Relaxed structures: I4/mmm MoSi2(001) on Fm-3m TaN(100)

5 cells of MoSi2(001) on 5 of TaN(100), with [1-20] along [01-3]; the film is strained by −3.0% and −3.0% in the plane and +1.6% along its normal. The learned potential PET-MAD placed the film on the substrate, for up to three pairs of terminations. DFT then relaxed up to 6 Å on each side of the interface, with the rest of the substrate held and the rest of the film rigid, and the same atoms of each slab alone.

The interface (15 Mo, 30 N, 30 Si and 30 Ta atoms), relaxed in r2SCAN+rVV10:
105
Lattice="3.1032 6.2063 0 -6.2063 3.1032 0 0 0 38.4" pbc="T T F"
N -3.381 3.003 7.057
N -0.277 3.003 7.057
N -3.381 6.106 7.057
N -0.277 6.106 7.057
N 2.826 6.106 7.057
Ta -1.831 1.448 7.418
Ta -4.934 4.551 7.418
Ta -1.831 4.551 7.418
Ta 1.272 4.551 7.418
Ta -1.831 7.654 7.418
Ta -3.341 3.025 9.344
Ta -0.238 3.025 9.344
Ta -3.341 6.128 9.344
Ta -0.238 6.128 9.344
Ta 2.865 6.128 9.344
N -1.789 1.476 9.595
N -4.892 4.58 9.595
N -1.789 4.58 9.595
N 1.314 4.58 9.595
N -1.789 7.683 9.595
N -3.404 3.011 11.598
N -0.301 3.011 11.598
N -3.404 6.114 11.598
N -0.301 6.114 11.598
N 2.802 6.114 11.598
Ta -1.844 1.462 11.81
Ta -4.947 4.565 11.81
Ta -1.844 4.565 11.81
Ta 1.259 4.565 11.81
Ta -1.844 7.668 11.81
Ta -3.523 3.054 13.827
Ta -0.272 3.226 13.794
Ta -0.286 5.967 13.835
Ta -3.357 6.213 13.827
Ta 3.034 6.153 13.841
N -1.824 1.467 13.929
N 1.432 4.687 14.032
N -4.943 4.777 14.007
N -1.992 4.575 14.067
N -1.726 7.57 14.083
N -0.238 2.902 15.951
N -3.297 3.027 16.042
N -3.377 6.136 16.048
N 2.725 6.108 16.082
N -0.279 6.174 16.082
Ta -1.791 1.508 16.249
Ta -4.89 4.48 16.186
Ta 1.119 4.516 16.195
Ta -1.707 4.529 16.27
Ta -1.877 7.749 16.314
N -1.863 1.421 18.33
Ta -0.239 3.07 18.26
N 1.28 4.61 18.274
N -4.833 4.732 18.268
Ta -3.526 3.031 18.393
N -1.876 4.611 18.366
Ta 2.949 6.005 18.368
N -1.736 7.432 18.365
Ta -3.324 6.11 19.13
Ta -0.229 6.155 19.072
Si 0.206 2.99 20.82
Si -4.044 3.528 20.876
Si -3.497 8.061 20.935
Si -1.589 5.376 21.083
Si 0.882 7.262 21.069
Mo -3.805 5.767 22.031
Mo -0.029 0.781 22.278
Mo -1.922 3.226 22.346
Mo 0.551 5.096 22.288
Mo -1.302 7.578 22.316
Si 0.274 2.944 23.545
Si -4.086 3.57 23.542
Si -3.472 7.894 23.543
Si -1.636 5.419 23.578
Si 0.869 7.261 23.587
Si -0.053 0.762 24.901
Si -1.914 3.239 24.904
Si 0.562 5.1 24.909
Si -3.789 5.729 24.923
Si -1.303 7.598 24.901
Mo 0.253 2.934 26.213
Mo -4.092 3.555 26.213
Mo -1.609 5.417 26.213
Mo 0.873 7.279 26.213
Mo -3.471 7.899 26.213
Si -0.057 0.761 27.512
Si -1.919 3.243 27.512
Si 0.563 5.105 27.512
Si -3.781 5.726 27.512
Si -1.299 7.588 27.512
Si 0.255 2.933 28.834
Si -4.09 3.554 28.834
Si -1.607 5.415 28.834
Si 0.875 7.277 28.834
Si -3.469 7.898 28.834
Mo -0.056 0.762 30.084
Mo -1.918 3.244 30.084
Mo 0.565 5.106 30.084
Mo -3.78 5.727 30.084
Mo -1.297 7.589 30.084
Si 0.256 2.933 31.397
Si -4.089 3.554 31.397
Si -1.606 5.416 31.397
Si 0.876 7.278 31.397
Si -3.468 7.898 31.397

The strained slab of I4/mmm MoSi2(001) alone (15 Mo and 30 Si atoms), relaxed in r2SCAN+rVV10:
45
Lattice="3.1032 6.2063 0 -6.2063 3.1032 0 0 0 24" pbc="T T F"
Si 0.178 2.864 6.829
Si -4.166 3.485 6.83
Si -1.683 5.347 6.83
Si 0.799 7.209 6.829
Si -3.545 7.829 6.83
Mo -0.132 0.692 8.062
Mo -1.994 3.175 8.062
Mo 0.489 5.036 8.062
Mo -3.856 5.657 8.062
Mo -1.373 7.519 8.062
Si 0.179 2.864 9.366
Si -4.166 3.485 9.366
Si -1.683 5.347 9.366
Si 0.799 7.209 9.366
Si -3.545 7.829 9.366
Si -0.131 0.691 10.695
Si -1.992 3.174 10.695
Si 0.49 5.036 10.695
Si -3.854 5.656 10.695
Si -1.372 7.518 10.695
Mo 0.18 2.864 12
Mo -4.164 3.484 12
Mo -1.682 5.346 12
Mo 0.801 7.208 12
Mo -3.544 7.829 12
Si -0.13 0.69 13.299
Si -1.992 3.173 13.299
Si 0.49 5.035 13.299
Si -3.854 5.655 13.299
Si -1.372 7.517 13.299
Si 0.182 2.862 14.621
Si -4.163 3.483 14.621
Si -1.68 5.345 14.621
Si 0.802 7.207 14.621
Si -3.542 7.827 14.621
Mo -0.129 0.691 15.871
Mo -1.991 3.174 15.871
Mo 0.492 5.035 15.871
Mo -3.853 5.656 15.871
Mo -1.37 7.518 15.871
Si 0.183 2.863 17.184
Si -4.162 3.483 17.184
Si -1.679 5.345 17.184
Si 0.804 7.207 17.184
Si -3.541 7.828 17.184
